Relaxed surfaces of CdSiAsP (I212121)

Miller indices refer to the conventional cell with roughly a = 5.7 Å, b = 5.8 Å, c = 10.6 Å. A slab's termination, or an adsorbate's site, needn't be the most stable one. Unless it was free, the lattice is the bulk crystal's, which may come from another functional.

A (110) slab (6 As, 6 Cd, 6 P and 6 Si atoms), relaxed in r2SCAN+rVV10 with the first 8 atoms held:
24
Lattice="6.7199 0 0 -1.7478 6.4887 0 0 0 24.9459" pbc="T T F"
As 3.864 0.657 11.277
Cd 4.074 3.261 11.43
Si -0.129 6.482 11.43
As -0.186 4.141 11.583
P 0.699 0.912 13.278
Si 0.798 3.161 13.473
Cd 3.315 6.382 13.473
P 2.944 3.842 13.669
As -0.262 3.875 6.783
As 4.318 0.887 7.326
Cd 0.174 6.266 7.731
Si 4.614 3.165 7.838
Cd 0.722 3.217 9.233
P 3.159 4.174 9.177
Si 3.312 6.442 9.355
P 0.472 0.668 9.621
As -0.398 3.858 15.353
Si 4.078 3.19 15.532
Cd -0.302 6.463 15.59
As 3.948 0.836 15.718
Si 3.717 6.271 17.118
Cd 1.069 2.859 17.284
P 3.381 4.072 17.471
P 0.555 0.48 18.021

A (102) slab (12 As, 12 Cd, 12 P and 12 Si atoms), relaxed in r2SCAN+rVV10:
48
Lattice="5.8204 0 0 0 15.6715 0 0 0 24.4411" pbc="T T F"
As 0.032 3.178 6.781
P 0.404 14.502 7.121
P 5.49 6.74 7.168
As 0.128 10.401 7.347
Cd 4.851 0.884 7.633
Si 4.695 4.772 7.831
Cd 4.615 12.684 7.779
Si 4.653 8.609 7.978
Cd 1.408 6.521 9.11
Si 1.318 14.424 9.113
Cd 1.244 2.718 9.167
As 2.78 8.726 9.24
As 2.817 0.597 9.331
Si 1.382 10.637 9.331
P 2.576 12.525 9.283
P 3.08 4.606 9.353
As 5.768 14.51 11.063
Si 4.245 0.627 11.232
P 5.447 2.56 11.207
Cd 4.274 12.351 11.22
Si 4.261 4.486 11.281
As 5.744 6.311 11.304
P 0.195 10.436 11.256
Cd 4.318 8.512 11.415
Cd 1.407 2.381 13.026
As 2.834 4.582 13.137
P 3.105 0.457 13.185
Si 1.351 6.407 13.16
P 2.536 8.333 13.234
Si 1.335 10.266 13.21
Cd 1.364 14.213 13.221
As 2.857 12.055 13.378
Si 4.292 0.256 15.11
P 0.17 6.287 15.088
As 5.727 10.296 15.11
As 5.69 2.166 15.201
P 5.487 14.039 15.158
Cd 4.318 4.372 15.331
Cd 4.154 8.175 15.274
Si 4.228 12.14 15.328
Si 1.743 2.284 16.464
Si 1.785 6.121 16.61
Cd 1.705 13.88 16.662
Cd 1.94 10.009 16.808
As 3.038 0.492 17.094
P 2.58 4.153 17.273
P 3.315 12.062 17.32
As 2.942 7.715 17.66

A (012) slab (12 As, 12 Cd, 12 P and 12 Si atoms), relaxed in r2SCAN+rVV10:
48
Lattice="5.74 0 0 0 15.7897 0 0 0 24.5872" pbc="T T F"
P 4.282 13.419 6.936
As 4.773 1.815 7.064
As 4.031 9.728 7.063
P 4.372 6.125 7.526
Cd 3.244 3.789 7.733
Cd 3.198 15.627 7.716
Si 3.258 11.789 7.834
Si 3.111 7.841 8.053
Cd 5.62 13.915 9.136
Si 5.593 1.951 9.223
As 1.161 3.937 9.303
Si 5.693 5.929 9.333
P 1.304 7.764 9.266
Cd 5.603 9.859 9.256
As 1.547 11.859 9.399
P 1.339 0.226 9.467
P 4.242 1.945 11.08
Si 2.769 0.234 11.238
As 4.451 6.058 11.328
As 3.996 14.002 11.256
Cd 2.748 4.039 11.397
Cd 2.831 8.117 11.369
P 4.215 10.278 11.418
Si 2.757 12.007 11.41
Cd 5.618 2.398 13.19
Si 5.627 10.22 13.177
P 1.345 11.948 13.169
Cd 5.701 14.109 13.219
As 1.581 0.379 13.26
Si 5.639 6.203 13.349
As 1.126 8.224 13.331
P 1.372 4.492 13.507
P 4.209 6.21 15.12
As 4.417 10.367 15.188
Si 2.823 0.507 15.254
As 4.031 2.5 15.284
Cd 2.733 12.367 15.331
P 4.174 14.462 15.322
Si 2.723 4.486 15.364
Cd 2.75 8.311 15.451
Si 0.241 14.386 16.534
Si 0.388 10.438 16.753
Cd 0.374 2.647 16.854
Cd 0.328 6.599 16.871
P 1.502 0.312 17.061
As 1.903 4.622 17.523
As 1.161 12.498 17.524
P 1.412 8.807 17.651

A (013) slab (16 As, 16 Cd, 16 P and 16 Si atoms), relaxed in r2SCAN+rVV10:
64
Lattice="5.74 0 0 0 20.4622 0 0 0 26.5179" pbc="T T F"
As 3.457 19.736 7.562
P 1.633 5.298 7.869
P 4.259 15.88 8.088
As 4.643 11.38 8.311
Si 0.712 7.294 8.358
Cd 0.57 3.12 8.519
Si 2.959 17.636 8.461
Cd 3.201 13.531 8.61
As 1.834 0.742 8.769
P 4.345 7.254 9.054
Cd 2.93 9.515 9.052
Cd 5.498 19.713 9.292
Si 3.047 5.452 9.589
P 1.16 17.626 9.662
Si 5.582 15.83 9.919
As 4.182 3.419 10.077
As 1.065 13.845 10.119
Si 5.511 11.863 10.419
Si 2.877 1.522 10.754
P 1.309 10.245 10.952
Cd 0.047 8.024 11.13
P 4.27 20.375 11.406
As 1.744 5.975 11.515
Cd 2.789 18.274 11.609
As 4.392 16.243 11.902
Cd 0.005 4.081 12.091
Cd 2.622 14.291 12.208
P 4.19 12.221 12.255
P 1.445 1.976 12.454
Si 2.739 10.558 12.667
Si 0.018 0.308 13.039
As 4 8.557 12.986
Si 2.888 6.547 13.479
As 1.13 18.76 13.532
Si 5.609 16.76 13.851
P 4.315 4.88 14.064
Cd 5.492 13.027 14.31
P 1.32 15.097 14.263
Cd 2.875 2.774 14.427
As 1.522 11.075 14.616
Cd 5.659 9.044 14.909
As 4.614 0.881 15.003
P 1.4 6.943 15.112
Cd 2.917 19.294 15.388
P 4.179 17.073 15.566
Si 0.007 5.333 15.764
Si 2.641 15.454 16.099
As 1.312 3.436 16.44
As 3.935 13.472 16.399
Si 2.712 11.488 16.599
Si 0.177 1.403 16.929
P 4.03 9.691 16.856
Cd 2.628 7.604 17.226
Cd 0.06 17.803 17.466
P 1.475 20.063 17.464
As 4.704 6.113 17.749
Cd 0.331 13.787 17.908
Cd 3.44 3.735 17.999
Si 0.089 9.682 18.057
As 1.773 15.937 18.207
Si 3.582 20.023 18.16
P 1.389 11.438 18.43
P 4.503 1.557 18.648
As 0.587 7.581 18.955

A (001) slab (12 As, 12 Cd, 12 P and 12 Si atoms), relaxed in r2SCAN+rVV10:
48
Lattice="5.8204 0 0 0 11.48 0 0 0 30.3819" pbc="T T F"
As 2.553 3.432 7.01
As 0.48 1.994 7.08
Si 4.421 2.77 8.492
Cd 1.774 5.274 8.634
Cd 1.348 0.099 8.669
Si 3.527 9.207 8.961
P 3.204 7.122 9.695
P 5.501 4.327 9.778
P 3.279 1.376 9.879
P 5.463 9.967 9.884
Cd 1.468 2.859 11.017
Si 4.405 5.759 11.111
Cd 1.469 8.583 11.071
Si 4.434 0.003 11.2
As 0.062 1.241 12.547
As 2.932 4.526 12.475
As 0.023 6.978 12.522
As 2.933 10.249 12.526
Si 1.498 0.001 13.919
Cd 4.386 2.888 13.916
Si 1.488 5.735 13.884
Cd 4.389 8.621 13.959
P 2.693 1.435 15.191
P 0.309 4.302 15.175
P 2.653 7.175 15.191
P 0.309 10.048 15.207
Cd 4.389 5.729 16.423
Si 1.498 2.869 16.463
Si 1.488 8.615 16.498
Cd 4.386 11.462 16.466
As 0.062 1.629 17.835
As 2.933 4.101 17.856
As 0.023 7.372 17.86
As 2.932 9.824 17.907
Si 4.434 2.867 19.182
Cd 1.469 5.767 19.311
Si 4.405 8.591 19.27
Cd 1.468 0.011 19.365
P 3.279 1.494 20.503
P 5.463 4.383 20.498
P 5.501 10.023 20.604
P 3.204 7.228 20.687
Si 3.527 5.143 21.421
Cd 1.348 2.771 21.712
Cd 1.774 9.076 21.748
Si 4.421 0.1 21.89
As 0.48 0.876 23.302
As 2.553 10.918 23.372

A (110) slab (10 As, 10 Cd, 10 P and 10 Si atoms), relaxed in r2SCAN+rVV10 with the first 16 atoms held:
40
Lattice="6.7199 0 0 -1.7478 6.4887 0 0 0 33.1198" pbc="T T F"
P 0.699 0.912 13.278
Si 0.798 3.161 13.473
Cd 3.315 6.382 13.473
P 2.944 3.842 13.669
As -0.405 3.857 15.364
Si 4.07 3.192 15.517
Cd -0.195 6.46 15.517
As 4.013 0.852 15.67
P 3.15 4.111 17.365
Cd 0.795 3.092 17.56
Si 3.25 6.36 17.56
P 0.423 0.552 17.756
As 3.795 0.567 19.451
Cd 4.005 3.171 19.604
Si -0.198 6.392 19.604
As -0.256 4.051 19.757
As -0.24 3.872 6.763
As 4.35 0.868 7.309
Cd 0.203 6.254 7.735
Si 4.648 3.145 7.831
Cd 0.768 3.192 9.191
P 3.201 4.151 9.183
Si 3.348 6.422 9.336
P 0.502 0.656 9.626
As 3.893 0.631 11.25
Cd 4.09 3.232 11.461
As -0.156 4.13 11.536
Si -0.107 6.481 11.452
P 0.631 0.822 21.469
Si 0.756 3.076 21.632
Cd 3.221 6.289 21.665
P 2.906 3.742 21.845
As -0.438 3.759 23.525
Si 4.036 3.101 23.713
Cd -0.355 6.361 23.774
As 3.891 0.748 23.913
Si 3.669 6.179 25.302
Cd 1.02 2.768 25.464
P 3.333 3.98 25.652
P 0.506 0.388 26.204

A (102) slab (18 As, 18 Cd, 18 P and 18 Si atoms), relaxed in r2SCAN+rVV10 with the first 24 atoms held:
72
Lattice="5.8204 0 0 0 15.6715 0 0 0 30.3021" pbc="T T F"
Cd 1.455 2.379 13.136
As 2.91 4.553 13.051
P 3.189 0.477 13.197
Si 1.455 6.384 13.23
P 2.632 8.313 13.197
Si 1.455 10.242 13.165
As 2.91 12.073 13.344
Cd 1.455 14.247 13.259
As 0 10.286 15.005
Si 4.365 0.304 15.119
Cd 4.365 8.113 15.09
Cd 4.365 4.309 15.212
P 0.278 6.211 15.151
Si 4.365 12.118 15.184
P 5.542 14.046 15.151
As 0 2.135 15.297
As 2.91 0.348 16.958
Cd 1.455 13.846 17.044
Si 1.455 2.18 17.137
P 2.632 4.108 17.105
Si 1.455 6.037 17.072
P 3.189 11.944 17.105
Cd 1.455 10.042 17.166
As 2.91 7.869 17.251
As 0.15 3.178 6.782
P 0.501 14.511 7.127
P 5.615 6.746 7.182
As 0.217 10.423 7.33
Cd 4.944 0.895 7.636
Si 4.8 4.775 7.809
Cd 4.702 12.704 7.78
Si 4.762 8.617 7.967
Si 1.41 14.437 9.122
Cd 1.33 2.721 9.19
Cd 1.5 6.517 9.162
As 2.867 8.732 9.195
As 2.911 0.606 9.334
P 3.184 4.607 9.323
Si 1.479 10.649 9.308
P 2.672 12.538 9.296
As 0.049 14.534 11.08
Si 4.329 0.64 11.24
P 5.548 2.558 11.233
Si 4.368 4.479 11.24
P 0.291 10.428 11.231
Cd 4.397 12.372 11.216
As 0.023 6.31 11.361
Cd 4.406 8.498 11.356
Cd 4.406 3.924 18.947
As 0.023 6.112 18.941
Cd 4.397 0.049 19.086
P 0.291 1.994 19.071
Si 4.368 7.942 19.062
P 5.548 9.863 19.069
Si 4.329 11.781 19.062
As 0.049 13.559 19.222
Si 1.479 1.772 20.994
P 3.184 7.814 20.979
As 2.911 11.815 20.968
P 2.672 15.555 21.006
As 2.867 3.689 21.107
Cd 1.5 5.905 21.141
Cd 1.33 9.7 21.112
Si 1.41 13.655 21.18
Si 4.762 3.804 22.335
Si 4.8 7.646 22.493
Cd 4.702 15.389 22.522
Cd 4.944 11.527 22.666
As 0.217 1.999 22.973
P 5.615 5.675 23.121
P 0.501 13.582 23.175
As 0.15 9.244 23.52

A (012) slab (18 As, 18 Cd, 18 P and 18 Si atoms), relaxed in r2SCAN+rVV10 with the first 24 atoms held:
72
Lattice="5.74 0 0 0 15.7897 0 0 0 30.4859" pbc="T T F"
P 1.435 11.981 13.089
Cd 0 2.374 13.215
Si 0 10.242 13.244
As 1.65 0.344 13.277
Si 0 6.235 13.309
As 1.22 8.238 13.277
Cd 0 14.103 13.338
P 1.435 4.496 13.465
P 4.305 6.231 15.055
As 4.09 2.489 15.243
Si 2.87 4.493 15.21
As 4.52 10.384 15.243
Cd 2.87 12.414 15.181
Si 2.87 0.485 15.276
Cd 2.87 8.354 15.304
P 4.305 14.537 15.431
P 1.435 0.482 17.021
Cd 0 6.665 17.148
As 1.65 4.635 17.209
Si 0 10.526 17.242
As 1.22 12.53 17.209
Si 0 14.533 17.176
Cd 0 2.605 17.271
P 1.435 8.787 17.397
P 4.399 13.419 6.939
As 4.862 1.799 7.075
As 4.169 9.722 7.072
P 4.467 6.114 7.507
Cd 3.334 3.779 7.726
Cd 3.288 15.61 7.729
Si 3.364 11.783 7.809
Si 3.218 7.839 8.037
Si 5.678 1.939 9.235
P 1.402 7.761 9.237
Cd 5.712 13.912 9.165
As 1.249 3.926 9.295
Si 0.053 5.925 9.31
Cd 5.698 9.858 9.301
As 1.65 11.854 9.362
P 1.433 0.224 9.483
P 4.338 1.931 11.103
Si 2.857 0.219 11.257
As 4.543 6.059 11.302
Cd 2.938 8.131 11.32
As 4.103 14.004 11.287
Cd 2.855 4.025 11.371
Si 2.865 12.014 11.364
P 4.321 10.281 11.472
P 4.321 10.487 19.014
Cd 2.855 0.954 19.115
Si 2.865 8.754 19.122
Si 2.857 4.76 19.229
As 4.103 6.764 19.199
Cd 2.938 12.637 19.165
As 4.543 14.709 19.184
P 4.338 3.048 19.383
P 1.433 4.754 21.003
As 1.65 8.915 21.124
As 1.249 1.052 21.191
Cd 5.698 10.91 21.185
P 1.402 13.007 21.249
Si 0.053 14.843 21.176
Si 5.678 3.04 21.251
Cd 5.712 6.856 21.321
Si 3.218 12.929 22.449
Si 3.364 8.985 22.677
Cd 3.334 1.199 22.76
Cd 3.288 5.158 22.757
P 4.467 14.654 22.978
As 4.862 3.179 23.411
As 4.169 11.047 23.414
P 4.399 7.349 23.547
